Relaxed structures: Tb on GaP(001)

The contact is strained to fit the semiconductor's face, in one or more orientations, and the learned potential PET-MAD chose the terminations. DFT then relaxed each cell, with the semiconductor's middle held.

A periodic cell with two interfaces (Ga33P37Tb28), relaxed in r2SCAN:
98
Lattice="3.8537 3.8537 0 -7.7075 7.7075 0 -2.7513 -3.3415 37.9265" pbc="T T T"
P 0 1.927 0.681
P -3.854 5.781 0.681
P 0 5.781 0.681
P -3.854 9.634 0.681
Ga -1.927 1.927 2.044
Ga 1.927 1.927 2.044
Ga -5.781 5.781 2.044
Ga -1.927 5.781 2.044
P -1.927 3.854 3.406
P 1.927 3.854 3.406
P -5.781 7.707 3.406
P -1.927 7.707 3.406
Ga 0 0 4.769
Ga -3.854 3.854 4.769
Ga 0 3.854 4.769
Ga -3.854 7.707 4.769
P 0.058 1.905 6.109
P -0.04 5.785 6.071
P -3.856 5.811 6.159
P -3.841 9.631 6.178
Ga -1.939 1.889 7.336
Ga -1.907 5.824 7.523
Ga 1.947 1.931 7.58
Ga -5.766 5.803 7.58
P -1.964 3.785 8.627
P 1.942 3.934 8.839
P -1.706 7.75 9.002
P -5.817 7.719 9.059
Ga -0.072 3.515 10.018
Ga -3.709 7.518 10.286
Tb -0.283 0.614 10.988
Tb -3.201 3.222 10.992
Tb -5.72 5.75 11.143
P -1.23 5.175 11.345
Ga -4.665 9.453 12.306
P -1.824 1.786 13.018
Tb 0.091 3.724 13.116
P -6.103 7.66 13.137
P -4.501 4.381 13.163
Tb -2.717 6.443 13.152
Tb -0.549 0.23 14.775
Ga -4.68 8.599 14.981
Tb -3.096 3.07 15.13
Tb -5.696 5.707 15.198
P -1.236 5.053 15.283
Ga -6.462 7.908 17.011
Tb 0.244 3.592 17.132
Tb -2.614 6.57 17.189
Tb -8.301 5.742 17.708
Tb -0.523 0.963 19.237
Tb -3.107 3.451 19.162
Tb -5.502 6.034 19.255
Tb 0.11 4.082 20.618
Tb -2.444 6.713 20.704
Tb -8.789 5.471 20.916
Tb -1.853 2.154 22.413
Tb -4.336 4.734 22.452
Tb -6.773 7.354 22.615
Tb -5.072 1.512 23.834
Tb -2.456 -1.006 24.323
P -0.564 0.974 24.496
Tb -7.39 4.225 24.514
P -5.37 6.069 24.648
Tb -2.357 1.978 26.273
P -5.555 2.821 26.367
Ga -0.975 4.348 26.646
P -8.854 5.486 26.567
Tb -6.951 7.446 26.565
Tb -3.9 5.026 26.778
Tb -7.02 4.382 28.338
P -0.995 1.026 28.431
Tb -2.89 -0.945 28.548
Ga -3.979 2.333 28.795
Ga -5.199 6.484 29.136
Ga -7.706 7.151 29.835
P -4.653 0.504 30.287
P -4.748 4.374 30.261
P -8.618 4.683 30.497
Ga -2.753 4.392 31.692
Ga 0.966 0.497 31.806
Ga -6.608 4.368 31.787
Ga -3.132 0.52 31.966
P -2.751 -1.415 33.158
P -6.605 2.439 33.158
P -2.751 2.439 33.158
P -6.605 6.293 33.158
Ga -4.678 2.439 34.52
Ga -0.824 2.439 34.52
Ga -8.532 6.293 34.52
Ga -4.678 6.293 34.52
P -4.678 0.512 35.883
P -0.824 0.512 35.883
P -8.532 4.366 35.883
P -4.678 4.366 35.883
Ga -2.751 0.512 37.245
Ga -6.605 4.366 37.245
Ga -2.751 4.366 37.245
Ga -6.605 8.22 37.245
